Relaxed structures: P63mc BeO(11-20) on Fm-3m RbBr(110)

3 cells of BeO(11-20) on 2 of RbBr(110), with [1-100] along [1-10]; the film is strained by +4.7% and +4.1% in the plane and −1.4% along its normal. The learned potential PET-MAD placed the film on the substrate, for up to three pairs of terminations. DFT then relaxed up to 6 Å on each side of the interface, with the rest of the substrate held and the rest of the film rigid, and the same atoms of each slab alone.

The interface (72 Be, 16 Br, 72 O and 16 Rb atoms), relaxed in r2SCAN+rVV10:
176
Lattice="4.8483 0 0 0 13.713 0 0 0 48" pbc="T T F"
Br 2.438 6.854 7.247
Br 2.438 13.71 7.247
Rb 2.417 3.425 7.261
Rb 2.417 10.281 7.261
Rb 0.007 0.003 9.576
Br 4.844 3.432 9.569
Rb 0.007 6.859 9.576
Br 4.844 10.288 9.569
Br 2.424 0 12.039
Rb 2.424 3.428 12.039
Br 2.424 6.857 12.039
Rb 2.424 10.285 12.039
Rb 0 0 14.463
Br 0 3.428 14.463
Rb 0 6.857 14.463
Br 0 10.285 14.463
Br 2.424 0 16.887
Rb 2.424 3.428 16.887
Br 2.424 6.857 16.887
Rb 2.424 10.285 16.887
Rb 0 0 19.311
Br 0 3.428 19.311
Rb 0 6.857 19.311
Br 0 10.285 19.311
Br 2.341 0.008 21.74
Br 2.506 6.864 21.74
Rb 2.147 3.439 21.797
Rb 2.701 10.296 21.798
Rb 4.686 0.025 24.115
Rb 0.16 6.882 24.115
Br 4.337 3.467 24.175
Br 0.509 10.323 24.175
O 3.192 1.403 26.348
Be 3.185 3.002 26.331
O 3.175 6.041 26.346
O 1.652 8.26 26.348
Be 1.659 9.858 26.331
O 1.67 12.897 26.346
O 1.786 3.721 26.396
O 3.058 10.577 26.396
Be 1.855 0.699 26.603
Be 1.868 5.226 26.569
Be 2.989 7.556 26.603
Be 2.977 12.083 26.569
Be 0.852 3.119 27.548
Be 4.089 5.371 27.546
Be 3.992 9.976 27.548
Be 0.756 12.227 27.546
Be 4.065 0.831 27.573
O 0.807 1.379 27.589
O 4.114 3.663 27.566
O 0.808 5.943 27.565
Be 0.779 7.688 27.573
O 4.037 8.236 27.589
O 0.73 10.519 27.565
O 4.037 12.8 27.565
O 3.227 1.372 28.941
Be 3.255 3.109 28.92
O 3.226 5.943 28.936
O 1.617 8.229 28.941
Be 1.589 9.966 28.92
O 1.617 12.8 28.937
Be 1.619 0.814 28.973
O 1.65 3.666 28.956
Be 1.626 5.375 28.968
Be 3.225 7.671 28.973
O 3.194 10.523 28.956
Be 3.217 12.232 28.968
Be 4.038 0.819 30.259
O 0.792 1.377 30.261
Be 0.816 3.107 30.254
O 4.064 3.663 30.253
Be 4.04 5.38 30.255
O 0.792 5.95 30.256
Be 0.806 7.675 30.259
O 4.053 8.234 30.261
Be 4.028 9.964 30.254
O 0.78 10.52 30.253
Be 0.804 12.237 30.255
O 4.052 12.806 30.256
Be 1.615 0.815 31.582
O 3.215 1.377 31.582
Be 3.232 3.1 31.582
O 1.627 3.663 31.582
Be 1.615 5.386 31.582
O 3.215 5.948 31.582
Be 3.232 7.671 31.582
O 1.627 8.233 31.582
Be 1.615 9.957 31.582
O 3.215 10.519 31.582
Be 3.232 12.242 31.582
O 1.627 12.805 31.582
Be 4.039 0.815 32.907
O 0.79 1.377 32.907
Be 0.808 3.1 32.907
O 4.051 3.663 32.907
Be 4.039 5.386 32.907
O 0.79 5.948 32.907
Be 0.808 7.671 32.907
O 4.051 8.233 32.907
Be 4.039 9.957 32.907
O 0.79 10.519 32.907
Be 0.808 12.242 32.907
O 4.051 12.805 32.907
Be 1.615 0.815 34.233
O 3.215 1.377 34.232
Be 3.232 3.1 34.233
O 1.627 3.663 34.233
Be 1.615 5.386 34.233
O 3.215 5.948 34.232
Be 3.232 7.671 34.233
O 1.627 8.233 34.233
Be 1.615 9.957 34.233
O 3.215 10.519 34.232
Be 3.232 12.242 34.233
O 1.627 12.805 34.233
Be 4.039 0.815 35.558
O 0.79 1.377 35.558
Be 0.808 3.1 35.558
O 4.051 3.663 35.558
Be 4.039 5.386 35.558
O 0.79 5.948 35.558
Be 0.808 7.671 35.558
O 4.051 8.233 35.558
Be 4.039 9.957 35.558
O 0.79 10.519 35.558
Be 0.808 12.242 35.558
O 4.051 12.805 35.558
Be 1.615 0.815 36.883
O 3.215 1.377 36.883
Be 3.232 3.1 36.883
O 1.627 3.663 36.883
Be 1.615 5.386 36.883
O 3.215 5.948 36.883
Be 3.232 7.671 36.883
O 1.627 8.233 36.883
Be 1.615 9.957 36.883
O 3.215 10.519 36.883
Be 3.232 12.242 36.883
O 1.627 12.805 36.883
Be 4.04 0.813 38.18
O 0.796 1.377 38.195
Be 0.806 3.099 38.181
O 4.05 3.662 38.194
Be 4.04 5.384 38.18
O 0.796 5.948 38.195
Be 0.806 7.67 38.181
O 4.05 8.233 38.194
Be 4.04 9.955 38.18
O 0.796 10.519 38.195
Be 0.806 12.241 38.181
O 4.05 12.804 38.194
Be 1.629 0.823 39.584
O 3.21 1.379 39.561
Be 3.216 3.108 39.584
O 1.635 3.665 39.562
Be 1.629 5.394 39.584
O 3.21 5.95 39.561
Be 3.216 7.679 39.584
O 1.635 8.236 39.562
Be 1.629 9.965 39.584
O 3.21 10.521 39.561
Be 3.216 12.25 39.584
O 1.635 12.807 39.562
Be 4.234 0.687 40.606
Be 0.612 2.973 40.608
Be 4.234 5.258 40.606
Be 0.612 7.544 40.608
Be 4.234 9.829 40.606
Be 0.612 12.115 40.608
O 0.726 1.444 40.776
O 4.119 3.73 40.774
O 0.726 6.015 40.776
O 4.119 8.301 40.774
O 0.726 10.586 40.776
O 4.119 12.872 40.774

The strained slab of P63mc BeO(11-20) alone (72 Be and 72 O atoms), relaxed in r2SCAN+rVV10:
144
Lattice="4.8483 0 0 0 13.713 0 0 0 28" pbc="T T F"
O 3.146 1.444 6.79
O 1.695 3.73 6.79
O 3.146 6.015 6.79
O 1.695 8.3 6.79
O 3.146 10.586 6.791
O 1.695 12.872 6.79
Be 1.807 0.687 6.953
Be 3.034 2.972 6.953
Be 1.807 5.258 6.953
Be 3.034 7.543 6.953
Be 1.808 9.829 6.954
Be 3.034 12.114 6.953
Be 4.051 0.826 7.975
O 0.785 1.379 8.002
Be 0.79 3.111 7.975
O 4.056 3.665 8.001
Be 4.051 5.397 7.975
O 0.785 5.951 8.002
Be 0.79 7.682 7.976
O 4.056 8.236 8.002
Be 4.051 9.968 7.976
O 0.786 10.522 8.002
Be 0.79 12.253 7.976
O 4.056 12.807 8.002
Be 1.612 0.817 9.385
O 3.216 1.379 9.375
Be 3.229 3.103 9.384
O 1.625 3.664 9.375
Be 1.612 5.388 9.385
O 3.216 5.949 9.374
Be 3.229 7.674 9.385
O 1.625 8.235 9.375
Be 1.612 9.959 9.385
O 3.216 10.521 9.374
Be 3.229 12.245 9.385
O 1.625 12.806 9.375
Be 4.035 0.818 10.684
O 0.787 1.379 10.687
Be 0.807 3.103 10.684
O 4.055 3.665 10.687
Be 4.035 5.389 10.684
O 0.787 5.95 10.687
Be 0.807 7.674 10.684
O 4.054 8.236 10.687
Be 4.035 9.96 10.684
O 0.787 10.521 10.687
Be 0.807 12.246 10.684
O 4.055 12.807 10.687
Be 1.614 0.816 12.011
O 3.214 1.379 12.011
Be 3.231 3.102 12.011
O 1.626 3.664 12.011
Be 1.614 5.387 12.011
O 3.214 5.95 12.011
Be 3.231 7.673 12.011
O 1.626 8.235 12.011
Be 1.614 9.958 12.011
O 3.214 10.521 12.011
Be 3.231 12.244 12.011
O 1.626 12.806 12.011
Be 4.038 0.816 13.336
O 0.79 1.379 13.336
Be 0.807 3.102 13.336
O 4.051 3.664 13.336
Be 4.038 5.387 13.336
O 0.79 5.95 13.336
Be 0.807 7.673 13.336
O 4.051 8.235 13.336
Be 4.038 9.958 13.336
O 0.79 10.521 13.336
Be 0.807 12.244 13.336
O 4.051 12.806 13.336
Be 1.614 0.816 14.662
O 3.214 1.379 14.661
Be 3.231 3.102 14.662
O 1.626 3.664 14.661
Be 1.614 5.387 14.662
O 3.214 5.95 14.661
Be 3.231 7.673 14.662
O 1.626 8.235 14.661
Be 1.614 9.958 14.662
O 3.214 10.521 14.661
Be 3.231 12.244 14.662
O 1.626 12.806 14.661
Be 4.038 0.816 15.987
O 0.79 1.379 15.986
Be 0.807 3.102 15.987
O 4.051 3.664 15.986
Be 4.038 5.387 15.987
O 0.79 5.95 15.986
Be 0.807 7.673 15.987
O 4.051 8.235 15.986
Be 4.038 9.958 15.987
O 0.79 10.521 15.986
Be 0.807 12.244 15.987
O 4.051 12.806 15.986
Be 1.614 0.816 17.312
O 3.214 1.379 17.312
Be 3.231 3.102 17.312
O 1.626 3.664 17.312
Be 1.614 5.387 17.312
O 3.214 5.95 17.312
Be 3.231 7.673 17.312
O 1.626 8.235 17.312
Be 1.614 9.958 17.312
O 3.214 10.521 17.312
Be 3.231 12.244 17.312
O 1.626 12.806 17.312
Be 4.039 0.814 18.609
O 0.795 1.379 18.624
Be 0.805 3.1 18.61
O 4.049 3.663 18.623
Be 4.039 5.385 18.609
O 0.795 5.949 18.624
Be 0.805 7.671 18.61
O 4.049 8.234 18.623
Be 4.039 9.956 18.609
O 0.795 10.521 18.624
Be 0.805 12.242 18.61
O 4.049 12.805 18.623
Be 1.628 0.824 20.013
O 3.209 1.381 19.99
Be 3.215 3.109 20.013
O 1.634 3.666 19.991
Be 1.628 5.395 20.013
O 3.209 5.952 19.99
Be 3.215 7.68 20.013
O 1.634 8.237 19.991
Be 1.628 9.966 20.013
O 3.209 10.523 19.99
Be 3.215 12.251 20.013
O 1.634 12.808 19.991
Be 4.233 0.689 21.035
Be 0.611 2.974 21.037
Be 4.233 5.26 21.035
Be 0.611 7.545 21.037
Be 4.233 9.831 21.035
Be 0.611 12.116 21.037
O 0.725 1.445 21.205
O 4.118 3.731 21.203
O 0.725 6.016 21.205
O 4.118 8.302 21.203
O 0.725 10.587 21.205
O 4.118 12.873 21.203
